Relaxed crystal structures

VMoC2 (P63/mmc), relaxed in r2SCAN:
{"group": "P6_3/mmc", "cell": {"a": 2.91, "c": 10.813}, "sites": [["V", "2a", 0, 0, 0], ["Mo", "2b", 0, 0, 0.25], ["C", "4f", "1/3", "2/3", 0.1213]]}

TaMoC2 (P63/mmc), relaxed in r2SCAN:
{"group": "P6_3/mmc", "cell": {"a": 3.072, "c": 10.459}, "sites": [["Ta", "2a", 0, 0, 0], ["Mo", "2c", "1/3", "2/3", 0.25], ["C", "4f", "1/3", "2/3", 0.6247]]}

Ta4MoC5 (P63/mmc), relaxed in r2SCAN:
{"group": "P6_3/mmc", "cell": {"a": 3.115, "c": 26.023}, "sites": [["Ta", "4f", "1/3", "2/3", 0.0509], ["Ta", "4e", 0, 0, 0.1483], ["Mo", "2d", "1/3", "2/3", 0.75], ["C", "2a", 0, 0, 0], ["C", "4f", "1/3", "2/3", 0.6005], ["C", "4f", "1/3", "2/3", 0.2004]]}

TaMo3C4 (P63/mmc), relaxed in r2SCAN:
{"group": "P6_3/mmc", "cell": {"a": 3.006, "c": 21.545}, "sites": [["Ta", "2a", 0, 0, 0], ["Mo", "4f", "1/3", "2/3", 0.1206], ["Mo", "2c", "1/3", "2/3", 0.25], ["C", "4f", "1/3", "2/3", 0.5613], ["C", "4f", "1/3", "2/3", 0.6867]]}

NbW3C4 (P63/mmc), relaxed in r2SCAN:
{"group": "P6_3/mmc", "cell": {"a": 2.99, "c": 21.863}, "sites": [["Nb", "2a", 0, 0, 0], ["W", "4f", "1/3", "2/3", 0.1213], ["W", "2c", "1/3", "2/3", 0.25], ["C", "4f", "1/3", "2/3", 0.5628], ["C", "4f", "1/3", "2/3", 0.6867]]}

TaNbC2 (P63/mmc), relaxed in r2SCAN:
{"group": "P6_3/mmc", "cell": {"a": 3.145, "c": 20.864}, "sites": [["Nb", "2a", 0, 0, 0], ["Nb", "2c", "1/3", "2/3", 0.25], ["Ta", "4f", "1/3", "2/3", 0.6246], ["C", "4f", "1/3", "2/3", 0.0639], ["C", "4e", 0, 0, 0.1848]]}
